Relaxed structures: NbPt on amorphous Al2O3

The learned potential PET-MAD made the oxide and the electrode by melting and quenching. DFT then relaxed the atoms toward forces of 0.1 eV/Å.

A periodic stack of oxide and electrode (Al58Nb37O87Pt36), relaxed in r2SCAN:
218
Lattice="10.5 0 0 0 10.5 0 0 0 26.848" pbc="T T T"
Al 10.325 3.416 0.424
O 7.311 6.046 0.505
O 2.172 6.038 0.551
Al 0.528 6.418 0.773
O 9.42 1.974 1.107
O 1.619 3.249 1.163
O 6.85 3.484 1.181
O 4.352 4.582 1.185
O 4.911 1.666 1.255
Al 7.609 1.839 1.317
O 2.61 9.503 1.399
O 7.118 0.153 1.465
O 10.235 4.961 1.458
Al 5.365 10.362 1.518
Al 10.198 0.42 1.622
Al 7.708 8.998 1.712
O 5.902 8.587 1.816
Al 3.033 5.492 1.944
Al 5.253 3.237 1.951
O 0.561 7.596 2.114
Al 7.396 5.998 2.272
O 1.109 1.055 2.39
O 9.335 9.61 2.44
Al 2.093 8.299 2.553
O 3.384 7.122 2.694
O 8.196 7.497 2.658
Al 2.685 0.287 2.802
Al 1.599 2.794 2.898
Al 5.027 7.701 3.014
O 7.653 1.966 3.145
O 8.188 4.652 3.103
O 5.851 6.149 3.131
O 4.432 10.299 3.063
Al 9.928 4.711 3.225
Al 9.766 7.944 3.343
O 2.414 4.623 3.4
O 3.072 1.959 3.497
O 5.573 3.537 3.673
O 0.201 3.288 3.938
O 1.918 9.496 3.856
O 10.117 6.174 4.104
Al 7.436 3.438 4.195
Al 5.467 5.08 4.487
Al 8.075 0.956 4.562
O 5.041 8.319 4.662
Al 5.127 10.102 4.698
O 9.695 0.464 4.948
O 6.744 10.484 4.898
O 10.336 8.384 5.002
Al 2.982 1.766 5.24
Al 2.564 4.931 5.17
Al 0.707 10.008 5.166
O 4.103 5.846 5.308
O 1.346 1.291 5.416
O 8.445 2.574 5.394
O 6.929 4.808 5.382
Al 10.236 2.151 5.623
Al 10.374 6.736 5.748
O 3.909 0.353 5.771
O 3.155 3.39 5.922
Al 4.678 7.376 6.091
O 1.338 5.727 6.218
O 8.939 6.52 6.817
O 1.455 9.583 6.771
Al 7.371 5.506 6.942
O 6.121 6.856 6.961
O 3.853 8.353 7.181
Al 3.202 9.963 7.259
Nb 3.506 3.134 7.944
Pt 8.784 0.75 7.975
Pt 0.304 2.643 8.307
Nb 1.471 5.061 8.309
Nb 0.406 9.666 8.437
Nb 8.848 7.77 8.509
Pt 6.812 9.519 8.506
Pt 5.526 1.492 8.589
Pt 6.025 4.152 8.557
Nb 5.746 6.964 8.963
Pt 2.822 0.927 9.219
Nb 8.244 3.026 9.223
Pt 0.686 7.223 9.572
Pt 3.705 5.008 9.65
Pt 7.735 5.657 9.97
Pt 3.454 7.645 9.993
Pt 10.259 4.669 10.218
Nb 4.813 9.931 10.223
Nb 8.296 -0.001 10.369
Pt 0.362 0.715 10.516
Nb 4.535 2.722 10.835
Nb 1.684 3.05 11.036
Pt 7.251 8.161 11.01
Nb 1.757 9.112 11.216
Pt 6.856 1.886 11.322
Nb 2.052 5.854 11.679
Nb 9.555 6.728 11.662
Pt 9.412 2.627 11.831
Pt 3.176 0.916 12.14
Nb 7.318 4.4 12.246
Pt 9.868 9.253 12.185
Nb 4.887 7.604 12.259
Pt 4.769 4.874 12.415
Nb 5.549 10.198 12.79
Pt 8.274 0.563 13.222
Nb 0.727 1.154 13.235
Nb 0.137 4.287 13.41
Pt 2.913 9.069 13.53
Pt 5.226 2.288 13.563
Nb 7.638 8.337 13.643
Nb 2.88 3.534 13.791
Nb 0.67 7.318 13.842
Pt 8.595 5.82 14.104
Pt 3.289 6.45 14.135
Pt 5.969 6.437 14.578
Nb 8.703 2.666 14.723
Nb 3.302 0.708 15.05
Nb 10.018 9.766 14.982
Nb 6.375 3.962 15.146
Nb 6.653 0.384 15.224
Nb 4.958 8.745 15.514
Nb 0.856 2.315 15.676
Pt 1.472 5.037 15.711
Nb 2.09 8.185 15.958
Pt 10.14 7.072 16.282
Nb 7.729 8.197 16.258
Pt 3.313 3.174 16.588
Nb 9.144 4.581 16.599
Nb 4.022 5.865 16.71
Pt 1.413 0.026 17.139
Pt 9.097 0.107 17.213
Pt 7.087 2.212 17.305
Pt 4.643 0.861 17.375
Pt 6.494 5.017 17.49
Pt 9.988 2.515 17.839
Pt 5.83 7.551 18.005
Nb 3.549 9.014 18.009
Pt 1.748 6.444 18.096
Nb 6.781 10.102 18.132
Pt 8.392 6.77 18.414
Nb 0.006 8.522 18.435
Nb 1.577 3.88 18.517
Nb 4.874 3.199 18.635
Al 7.897 3.628 19.267
O 3.174 3.213 19.744
Al 3.19 6.504 20.01
O 6.462 4.16 20.203
O 3.965 8.243 20.228
O 7.172 9.818 20.266
O 8.536 2.358 20.377
O 0.693 3.552 20.463
Al 8.316 8.123 20.545
O 10.169 8.437 20.465
Al 5.634 8.79 20.586
Al 7.569 0.997 21.055
Al 6.054 5.611 21.068
O 6.608 7.349 21.063
O 1.163 1.245 21.174
Al 2.224 2.842 21.211
O 4.298 5.625 21.155
Al 10.075 2.019 21.259
O 2.134 7.048 21.318
O 9.982 5.839 21.568
Al 0.443 7.249 21.606
O 6.113 1.46 21.79
O 9.093 0.517 21.898
Al 3.44 8.181 22.013
O 5.014 9.297 22.219
O 3.257 1.741 22.268
Al 0.362 4.534 22.306
O 2.172 4.276 22.388
O 8.378 8.358 22.394
Al 2.009 0.545 22.506
O 2.255 9.328 22.55
O 10.201 2.939 22.749
Al 4.864 1.988 22.834
O 6.717 5.612 22.759
Al 3.602 5.153 22.978
O 4.899 3.744 23.147
Al 7.224 7.257 23.229
Al 8.879 9.865 23.196
O 3.832 7.02 23.293
O 0.561 7.447 23.432
Al 5.767 9.845 23.745
Al 6.474 4.226 23.779
O 7.748 3.067 23.893
O 7.404 10.498 23.909
Al 1.257 8.981 24.044
O 1.226 0.333 24.059
O 10.357 4.922 24.095
O 5.019 0.924 24.31
Al 9.637 3.296 24.448
O 6.192 8.227 24.394
Al 9.934 6.528 24.527
O 9.882 9.262 24.519
O 8.155 6.741 24.703
Al 7.686 1.515 24.757
O 9.403 1.478 24.902
O 3.344 5.292 24.879
Al 3.645 7.066 25.052
O 2.564 8.564 25.336
Al 0.468 0.948 25.532
O 6.144 4.536 25.48
O 0.746 2.813 25.743
O 3.982 2.954 26.004
Al 6.779 7.31 26.011
O 9.008 3.939 26.142
Al 5.057 1.465 26.164
O 6.836 1.693 26.245
Al 4.483 4.798 26.163
O 4.986 6.773 26.182
O 10.335 7.201 26.198
Al 9.526 8.819 26.179
O 2.203 0.868 26.34
Al 2.352 2.61 26.525
Al 2.983 9.818 26.573
O 4.697 10.207 26.644
Al 7.43 4.427 26.669
O 7.913 8.57 26.791
O 10.411 10.212 26.834

A periodic stack of oxide and electrode (Al58Nb37O87Pt36), relaxed in r2SCAN:
218
Lattice="10.5 0 0 0 10.5 0 0 0 27.7974" pbc="T T T"
O 5.964 3.672 0.221
Al 2.6 6.167 0.165
Al 0.132 0.776 0.373
O 8.707 4.854 0.368
O 5.993 6.148 0.427
Al 5.591 1.984 0.512
O 3.241 4.435 0.475
O 3.809 1.614 0.573
O 1.511 10.145 0.839
Al 3.334 10.379 0.78
Al 2.605 2.877 0.902
O 0.848 6.25 0.901
Al 7.035 4.863 1.084
Al 5.449 7.777 1.15
Al 0.891 8.197 1.061
O 9.582 8.553 1.249
Al 9.884 5.559 1.528
O 3.768 6.974 1.465
O 4.74 9.661 1.617
O 9.902 1.464 1.814
O 5.982 1.646 2.181
O 8.72 6.501 2.458
O 7.824 10.05 2.525
O 2.048 2.686 2.588
O 6.434 7.868 2.593
O 10.461 4.423 2.713
O 1.6 8.05 2.722
Al 6.052 10.4 2.7
Al 0.266 2.705 2.781
O 7.121 4.415 2.781
Al 8.292 8.29 2.763
Al 3.019 6.877 3.088
Al 8.958 0.748 3.334
Al 6.349 2.965 3.547
O 2.413 5.309 3.658
Al 7.858 5.797 3.92
O 4.59 3.209 4.037
O 7.615 1.78 4.061
Al 2.779 3.479 4.139
O 9.892 9.733 4.15
O 10.125 1.904 4.163
Al 0.801 8.635 4.192
O 4.039 7.666 4.34
O 5.69 9.814 4.307
Al 0.604 5.314 4.351
Al 5.946 7.896 4.405
O 7.999 7.72 4.484
O 6.186 6.076 4.704
O 9.297 5.231 4.877
O 0.744 7.046 5.032
O 1.182 3.764 5.123
O 1.964 9.593 5.098
O 6.66 3.579 5.49
O 3.08 1.998 5.599
Al 0.106 2.478 5.736
Al 3.241 8.512 5.654
Al 4.723 2.718 5.832
Al 7.588 2.024 5.891
Al 9.76 10.133 6.016
Al 5.725 10.145 6.077
O 8.247 0.402 6.22
Al 6.135 5.13 6.213
O 0.551 0.865 6.306
O 5.849 1.399 6.284
Al 7.964 7.736 6.309
O 6.342 8.459 6.27
Al 2.398 0.515 6.386
O 9.113 3.093 6.514
O 4.474 4.408 6.573
Al 9.112 4.9 6.636
O 9.62 8.436 6.616
O 3.988 9.849 6.56
O 7.693 5.986 6.809
Al 0.618 7.349 7.049
O 2.451 7.647 6.951
O 0.044 5.65 7.41
Nb 3.93 4.529 8.541
Pt 9.062 1.436 8.665
Nb 2.962 8.734 8.662
Pt 1.394 0.341 8.811
Pt 3.012 2.388 9.27
Pt 6.306 4.419 9.281
Nb 0.491 5.314 9.482
Pt 5.304 7.898 9.481
Pt 0.666 8.278 9.577
Pt 8.061 8.264 9.578
Pt 6.92 0.467 9.93
Pt 2.838 6.234 9.991
Pt 8.569 5.356 10.062
Pt 0.388 2.66 10.299
Nb 5.297 2.379 10.459
Pt 4.384 10.218 10.514
Nb 9.57 10.28 10.587
Nb 8.34 2.759 10.789
Nb 6.137 6.244 11.191
Nb 2.042 0.572 11.387
Nb 9.589 7.43 11.551
Nb 2.299 3.626 11.713
Nb 3.374 8.058 11.803
Nb 6.578 9.022 11.793
Pt 1.252 6.055 12.361
Nb 9.355 4.796 12.583
Pt 4.016 5.378 12.627
Pt 1.058 8.908 12.612
Nb 6.998 1.191 12.736
Pt 6.549 4.093 12.719
Pt 4.36 2.115 12.84
Nb 10.11 1.18 12.939
Pt 7.678 6.791 13.303
Pt 8.787 9.436 13.263
Nb 3.707 10.14 13.574
Pt 5.16 7.726 13.726
Pt 1.967 1.747 13.983
Pt 8.553 2.913 14.194
Pt 0.724 4.167 14.353
Nb 2.56 6.936 14.555
Nb 3.459 3.813 14.772
Nb 10.273 7.463 14.799
Pt 6.141 10.128 14.808
Pt 5.941 2.469 15.055
Nb 5.917 5.513 15.113
Nb 1.559 9.704 15.307
Pt 8.844 0.413 15.545
Pt 8.605 5.432 15.456
Nb 7.71 8.183 15.724
Nb 3.826 0.933 16.098
Nb 0.345 2.026 16.109
Nb 4.417 8.397 16.219
Nb 1.021 5.016 16.749
Nb 8.138 3.211 16.769
Pt 3.695 5.686 16.804
Nb 6.624 0.77 17.196
Pt 1.628 7.474 17.246
Nb 10.366 9.496 17.315
Pt 2.879 3.19 17.486
Nb 5.472 3.755 17.48
Nb 9.447 6.535 17.684
Nb 6.088 6.842 17.907
Pt 2.637 9.879 17.986
Pt 7.952 8.892 18.315
Pt 9.03 1.07 18.509
Pt 9.959 3.824 18.463
Nb 1.337 1.541 18.661
Pt 5.258 9.308 18.73
Nb 4.445 1.289 18.836
Pt 7.552 5.066 19.029
Nb 3.507 7.054 19.064
Nb 6.751 2.635 19.606
Nb 6.958 0.272 20.278
O 0.818 2.106 20.524
Al 9.929 0.953 20.849
O 4.013 5.475 20.829
O 3.241 8.238 20.891
O 1.251 5.02 21.038
Al 5.804 5.255 20.991
Al 4.997 8.538 20.993
O 6.088 7.133 21.123
O 0.279 9.805 21.184
O 5.875 3.41 21.293
Al 1.826 9.056 21.509
O 9.21 7.288 21.63
O 8.56 0.102 21.734
Al 0.145 6.223 21.703
Al 0.457 3.431 21.789
Al 2.885 4.769 21.984
Al 7.483 7.08 22.186
Al 9.36 9.068 22.198
O 9.639 2.244 22.335
O 1.229 7.534 22.307
O 6.504 0.985 22.429
O 5.167 9.313 22.544
O 2.037 3.259 22.58
Al 5.523 2.486 22.84
O 6.875 5.575 22.837
O 10.213 4.961 22.925
O 2.312 10.075 22.95
Al 8.116 1.652 23.081
O 7.725 8.575 23.089
O 4.327 3.776 23.354
Al 6.665 9.932 23.529
O 2.901 5.745 23.582
O 4.181 1.276 23.65
Al 4.019 9.935 23.705
O 7.051 2.984 23.782
Al 2.069 7.221 23.818
O 10.163 9.478 23.763
Al 2.958 2.519 23.864
Al 1.049 0.031 24.121
Al 6.96 4.655 24.32
O 7.931 0.53 24.54
Al 10.145 5.409 24.583
O 3.159 8.39 24.604
O 1.371 1.665 24.659
Al 3.885 4.89 24.831
O 0.551 6.948 24.792
O 5.518 9.775 24.907
O 8.463 5.159 25.192
Al 10.246 8.498 25.246
O 2.896 3.475 25.429
O 5.591 4.819 25.491
O 1.104 9.644 25.711
Al 1.318 2.905 25.949
O 0.227 4.302 25.885
Al 8.011 1.078 26.224
Al 2.595 8.829 26.204
O 9.025 8.048 26.304
O 3.602 5.966 26.415
O 8.692 2.578 26.489
Al 9.047 4.194 26.569
Al 5.619 9.856 26.628
O 3.862 9.774 26.971
O 6.361 0.939 27.058
Al 4.951 5.022 27.228
O 9.161 0.104 27.274
O 2.004 7.844 27.472
O 1.2 2.243 27.622
Al 8.492 8.942 27.649
O 6.627 8.788 27.677

A periodic stack of oxide and electrode (Al58Nb37O87Pt36), relaxed in r2SCAN:
218
Lattice="10.5 0 0 0 10.5 0 0 0 27.5743" pbc="T T T"
O 4.142 2.401 0
O 5.614 0.018 0.147
O 9.671 7.394 0.069
O 6.373 3.935 0.26
Al 5.399 8.821 0.262
Al 4.665 4.051 0.42
O 10.393 1.729 0.725
O 7.084 8.299 0.747
Al 0.136 3.51 0.927
O 3.844 8.628 1.036
Al 5.263 1.373 1.096
Al 2.099 5.439 1.067
O 0.016 9.585 1.146
Al 7.371 3.59 1.626
O 1.738 3.746 1.759
O 9.139 4.001 1.846
O 0.835 6.48 1.752
Al 10.226 7.86 1.819
O 6.855 1.861 2.016
Al 0.236 0.582 2.084
O 4.363 4.005 2.215
O 4.142 1.368 2.477
O 5.533 7.056 2.526
Al 7.138 7.843 2.505
O 3.051 6.308 2.634
O 8.717 7.046 2.57
Al 3.937 7.843 2.557
Al 2.937 2.787 2.699
O 6.983 4.849 2.823
O 1.738 0.977 2.877
Al 5.25 5.341 3.014
O 9.335 0.596 3.157
Al 7.551 0.702 3.192
Al 8.832 5.304 3.234
O 6.991 9.492 3.275
Al 3.225 0.218 3.499
Al 1.416 6.512 3.451
O 0.54 8.13 3.599
O 3.678 9.011 3.873
O 10.479 5.491 3.992
O 2.587 3.059 4.445
O 5.125 5.488 4.754
O 7.138 7.3 4.814
Al 9.481 0.596 4.974
O 7.625 1.135 4.955
O 8.26 4.702 4.984
O 3.758 0.659 5.107
O 2.114 6.091 5.099
Al 7.17 9.003 5.055
O 10.085 2.249 5.153
Al 10.439 8.642 5.185
O 8.856 9.405 5.331
Al 6.809 5.706 5.399
O 0.629 10.268 5.479
Al 1.168 2.915 5.568
Al 0.477 5.759 5.679
Al 3.666 2.342 5.815
Al 3.718 5.915 5.843
Al 4.17 9.394 5.787
Al 9.063 3.476 5.988
O 5.938 9.862 5.974
O 10.493 7.301 6.35
O 5.371 2.413 6.401
O 0.221 4.213 6.396
O 4.016 7.591 6.43
Al 6.633 1.139 6.543
O 3.726 4.263 6.56
O 2.09 1.913 6.674
Al 1.536 0.216 6.96
O 6.579 5.159 7.052
O 8.146 2.534 7.156
O 3.03 9.75 7.17
Al 5.242 3.936 7.449
Nb 0.456 7.557 8.423
Nb 3.193 8.071 8.484
Pt 0.136 10.131 8.937
Nb 7.082 5.739 9.001
Pt 6.217 8.243 9.022
Pt 5.802 0.817 9.141
Nb 8.624 2.63 9.149
Pt 4.462 5.788 9.293
Nb 8.015 10.054 9.457
Pt 0.676 2.614 9.7
Pt 6.031 3.402 9.731
Pt 9.553 5.156 9.68
Nb 2.626 0.729 9.753
Pt 3.333 3.311 9.866
Nb 1.672 5.432 9.992
Nb 9.207 7.883 10.662
Nb 1.497 8.529 10.793
Nb 4.871 9.48 10.882
Nb 10.02 0.613 11.431
Pt 3.638 7.187 11.368
Nb 7.194 1.728 11.519
Pt 6.408 7.055 11.555
Pt 4.511 1.506 11.693
Nb 7.71 4.709 11.727
Nb 4.925 4.697 11.793
Nb 9.904 3.392 12.005
Pt 2.09 0.206 12.162
Nb 2.08 3.123 12.196
Pt 7.619 9.63 12.172
Nb 0.721 6.11 12.364
Pt 8.719 7.196 13.161
Pt 3.066 5.445 13.504
Pt 2.437 8.236 13.475
Pt 5.182 8.681 13.476
Nb 10.455 9.221 13.466
Pt 6.044 0.797 13.948
Nb 8.942 0.999 13.901
Pt 4.033 2.812 14.041
Nb 6.971 3.286 14.049
Pt 1.044 1.739 14.186
Nb 6.36 6.204 14.212
Nb 9.281 4.922 14.277
Nb 3.384 0.244 14.45
Nb 7.432 9.035 14.933
Nb 0.557 7.024 15.089
Nb 1.737 4.17 15.413
Nb 3.908 7.238 15.524
Pt 9.553 2.801 15.737
Pt 4.699 4.76 15.701
Pt 8.363 6.828 16.016
Pt 2.052 9.135 16.01
Pt 9.844 9.445 16.192
Pt 5.214 9.66 16.168
Nb 7.757 0.828 16.416
Nb 5.281 2.052 16.518
Nb 7.428 4.343 16.61
Pt 10.176 5.173 17.092
Nb 0.793 1.62 17.208
Nb 5.798 6.985 17.443
Pt 3.273 0.615 17.454
Pt 3.071 3.254 17.471
Pt 2.03 6.417 17.474
Pt 7.758 8.781 17.86
Pt 5.595 4.446 18.326
Nb 3.454 8.507 18.298
Nb 10.311 7.554 18.47
Pt 1.053 9.839 18.477
Pt 9.217 0.596 18.624
Pt 6.773 1.949 18.625
Nb 9.218 3.243 18.725
Nb 1.271 4.212 18.819
Pt 8.114 6.118 18.788
Nb 5.8 10.053 18.76
O 3.342 7.988 20.379
Al 6.939 4.272 20.463
O 0.49 7.774 20.533
O 8.519 3.295 20.639
O 1.586 5.076 20.667
Al 2.004 6.819 20.699
O 5.168 10.236 20.706
O 5.66 3.061 21.05
Al 0.617 9.492 21.152
Al 8.252 6.833 21.273
Al 5.925 1.296 21.353
O 0.51 2.509 21.389
Al 3.788 9.363 21.44
O 2.265 10.322 21.408
O 9.85 0.197 21.524
Al 9.25 1.994 21.697
O 7.807 8.462 21.669
O 7.119 5.509 21.786
O 7.578 1.039 21.898
O 2.886 2.837 21.882
Al 1.836 1.406 22.011
Al 1.457 3.909 21.954
Al 8.349 9.964 22.226
Al 4.498 3.354 22.445
O 4.452 5.184 22.502
O 2.107 6.763 22.559
O 4.917 1.311 22.827
O 9.435 6.587 22.756
O 0.501 8.954 23.023
O 4.054 8.694 23.066
Al 6.206 5.237 23.255
Al 3.806 6.673 23.334
Al 0.538 7.227 23.302
O 9.311 2.657 23.452
O 6.224 3.454 23.453
O 1.179 1.058 23.616
O 1.218 4.025 23.703
O 5.608 6.728 23.994
O 8.732 10.108 23.966
Al 7.793 3.132 24.196
Al 0.04 10.241 24.272
Al 5.234 1.996 24.439
O 4.036 3.315 24.351
Al 8.864 6.31 24.44
Al 0.467 2.455 24.519
O 7.852 4.909 24.508
Al 4.349 9.708 24.556
Al 2.623 4.183 24.836
O 3.149 5.925 24.919
O 6.138 9.484 24.939
O 0.049 6.551 24.984
O 6.959 1.735 25.072
Al 6.267 7.723 25.214
Al 7.622 0.089 25.272
O 4.096 0.824 25.255
O 7.969 7.484 25.521
O 10.107 1.305 25.553
O 3.361 8.69 25.611
O 1.887 2.843 25.794
O 0.451 9.396 25.806
Al 3.548 6.886 26.402
Al 2.975 1.575 26.454
O 5.272 7.437 26.634
Al 1.995 9.122 26.64
Al 0.365 6.494 26.741
O 8.526 10.079 26.723
Al 10.351 0.291 27.001
O 1.901 7.335 27.054
Al 8.367 8.363 27.092
O 1.985 0.313 27.162
O 0.633 4.855 27.367
O 3.551 5.355 27.529

A periodic stack of oxide and electrode (Al58Nb37O87Pt36), relaxed in r2SCAN:
218
Lattice="10.5 0 0 0 10.5 0 0 0 28.4495" pbc="T T T"
O 4.401 3.021 0.133
Al 3.47 1.5 0.158
O 5.428 7.749 0.336
Al 9.014 5.568 0.417
Al 1.79 5.755 0.36
O 4.832 0.169 0.466
O 8.398 3.851 0.647
Al 4.172 9.037 0.577
Al 6.048 3.427 0.667
Al 9.564 9.856 0.663
Al 6.534 0.226 0.908
O 0.15 5.289 0.919
O 0.931 9.812 0.91
O 9.578 1.075 0.981
O 6.903 1.923 0.967
O 7.921 6.695 0.993
O 2.002 7.35 1.155
Al 0.96 1.087 1.457
Al 6.318 6.656 1.522
O 5.551 4.993 1.555
Al 8.624 2.361 1.746
O 2.317 4.756 1.941
O 2.812 1.499 1.953
O 9.243 8.92 2.103
O 3.753 9.12 2.301
O 0.127 2.705 2.444
Al 0.618 4.422 2.446
Al 3.973 4.951 2.471
O 6.561 9.883 2.525
Al 2.681 7.763 2.74
Al 7.803 8.694 3.125
O 0.607 0.321 3.237
O 3.995 6.581 3.158
O 6.629 7.308 3.178
O 7.871 2.352 3.307
Al 10.484 9.184 3.389
Al 3.457 2.121 3.451
Al 4.965 9.87 3.465
O 4.29 3.724 3.703
O 4.913 1.125 3.832
O 1.325 8.063 3.84
O 10.325 4.933 3.858
Al 0.432 1.852 4.055
Al 6.676 1.708 4.39
O 2.015 2.647 4.424
Al 5.277 7.138 4.377
O 9.038 8.794 4.437
O 4.826 8.735 4.731
O 7.339 0.391 5.268
Al 4.912 4.047 5.381
O 5.548 5.701 5.397
O 2.207 5.802 5.35
O 10.164 1.456 5.537
Al 9.836 5.07 5.504
O 6.255 2.962 5.62
Al 2.059 4.103 5.619
Al 1.323 7.289 5.564
O 10.117 6.776 5.925
O 8.246 4.67 6.126
Al 8.929 8.114 6.072
Al 8.731 0.6 6.219
O 0.45 3.874 6.33
O 7.378 7.474 6.338
O 3.565 3.597 6.435
Al 6.962 5.862 6.547
O 1.437 8.614 6.644
O 9.346 9.591 6.983
Al 7.346 3.287 7.07
Al 10.444 2.364 7.207
O 8.648 2.09 7.298
O 0.752 0.859 7.821
Al 0.499 9.517 7.776
O 6.532 4.77 7.87
Nb 3.667 2.776 8.417
Pt 4.12 0.036 8.637
Pt 6.155 1.718 8.774
Pt 1.025 3.925 9.098
Pt 3.402 5.313 9.242
Pt 4.583 7.651 9.247
Nb 1.823 0.993 9.501
Nb 5.732 4.149 9.642
Pt 9.494 5.809 9.591
Pt 8.676 8.462 9.87
Nb 6.342 9.755 9.988
Nb 1.314 6.696 10.112
Pt 0.676 9.135 10.253
Nb 6.621 7.253 10.784
Pt 7.838 2.146 10.856
Pt 3.289 9.393 10.945
Nb 4.624 1.482 11.021
Nb 2.651 3.285 11.238
Nb 9.973 3.812 11.202
Pt 0.09 1.329 11.429
Pt 7.53 4.878 11.517
Nb 4.072 6.364 11.573
Nb 8.1 10.265 11.923
Nb 9.573 6.995 12.034
Pt 5.114 3.807 12.435
Pt 1.377 5.533 12.508
Nb 5.297 9.294 12.604
Nb 2.355 0.57 12.77
Pt 0.095 9.403 12.905
Nb 2.397 8.031 13.154
Pt 7.396 7.86 13.349
Nb 7.505 2.583 13.395
Pt 1.243 2.981 13.612
Pt 9.396 4.708 13.646
Pt 4.805 1.373 13.724
Nb 9.678 1.149 13.992
Nb 6.591 5.475 13.983
Nb 3.445 4.857 14.164
Pt 0.294 7.053 14.548
Pt 4.629 7.3 14.451
Nb 6.801 10.434 14.675
Pt 3.566 9.845 15.072
Pt 9.007 9.172 15.152
Nb 2.922 2.019 15.601
Nb 5.547 3.291 15.563
Nb 0.482 4.624 15.842
Nb 1.01 9.648 15.761
Pt 8.009 4.454 15.998
Pt 7.2 7.236 15.974
Pt 0.352 1.918 16.165
Nb 8.236 1.645 16.438
Nb 2.556 7.434 16.371
Nb 5.444 0.828 16.774
Pt 3.001 4.388 16.777
Nb 5.169 5.763 16.86
Nb 9.698 7.122 16.957
Nb 5.127 8.564 16.957
Nb 8.003 9.309 17.783
Nb 2.675 10.334 17.973
Pt 9.742 3.628 18.123
Pt 6.953 3.111 18.229
Pt 1.25 6.031 18.194
Pt 10.071 0.512 18.3
Pt 1.816 2.318 18.33
Nb 7.829 5.682 18.419
Nb 4.475 2.402 18.607
Nb 0.624 8.682 18.766
Pt 3.413 7.899 18.923
Pt 6.186 7.657 19.144
Pt 5.211 10.222 19.21
Nb 7.574 0.81 19.435
Nb 2.839 4.439 19.461
Pt 5.285 5.025 19.489
O 8.443 5.821 20.28
Al 9.473 4.332 20.646
O 0.262 8.292 20.871
Al 9.497 7.025 21.005
O 10.249 2.795 21.274
O 2.237 4.093 21.305
O 10.492 5.599 21.537
O 8.253 0.641 21.618
Al 4.686 5.191 21.897
Al 1.357 2.69 21.962
O 8.146 3.801 22.046
O 6.218 6.124 22.019
O 8.302 7.949 21.977
Al 8.895 2.193 22.202
O 1.656 1.045 22.268
Al 1.531 5.434 22.46
Al 0.933 8.666 22.456
Al 8.488 9.626 22.536
O 3.302 6.068 22.622
O 2.584 9.154 22.778
Al 7.068 4.855 22.92
Al 6.8 7.489 23.01
Al 2.939 0.477 23.242
O 5.505 4.013 23.174
O 10.131 9.575 23.315
O 1.167 7.062 23.382
O 1.175 3.827 23.463
Al 3.332 7.66 23.544
O 5.118 7.942 23.588
O 3.449 2.232 23.731
O 7.145 9.317 23.678
O 9.331 2.103 23.912
O 7.571 6.133 24.121
Al 5.072 2.711 24.357
O 4.079 10.341 24.443
Al 5.571 9.419 24.488
O 6.502 1.747 24.746
Al 2.535 3.59 24.786
Al 10.264 3.42 24.864
O 9.998 5.193 24.981
Al 0.777 6.478 25.146
Al 10.279 9.504 25.102
Al 8.17 1.505 25.175
O 2.243 5.377 25.21
O 9.935 7.735 25.32
O 2.965 7.925 25.303
Al 8.647 6.411 25.556
O 1.215 2.7 25.681
O 4.159 3.57 25.653
O 1.243 10.262 25.74
O 8.78 10.358 25.715
Al 3.426 9.646 26.1
O 8.861 2.804 26.181
O 5.277 9.092 26.23
Al 3.051 6.455 26.423
O 7.497 7.66 26.429
O 4.867 6.182 26.501
Al 1.645 1.278 26.634
O 3.35 0.846 26.838
Al 5.808 7.566 26.97
Al 8.365 9.087 26.963
O 8.723 5.458 27.115
Al 4.567 4.365 27.17
O 1.333 6.855 27.173
Al 8.068 3.846 27.292
O 6.346 4.018 27.441
O 9.963 8.815 27.697
O 2.992 8.879 27.733
O 3.109 5.208 27.811
Al 1.276 8.44 28.228
O 1.583 1.735 28.322
O 7.739 9.889 28.388
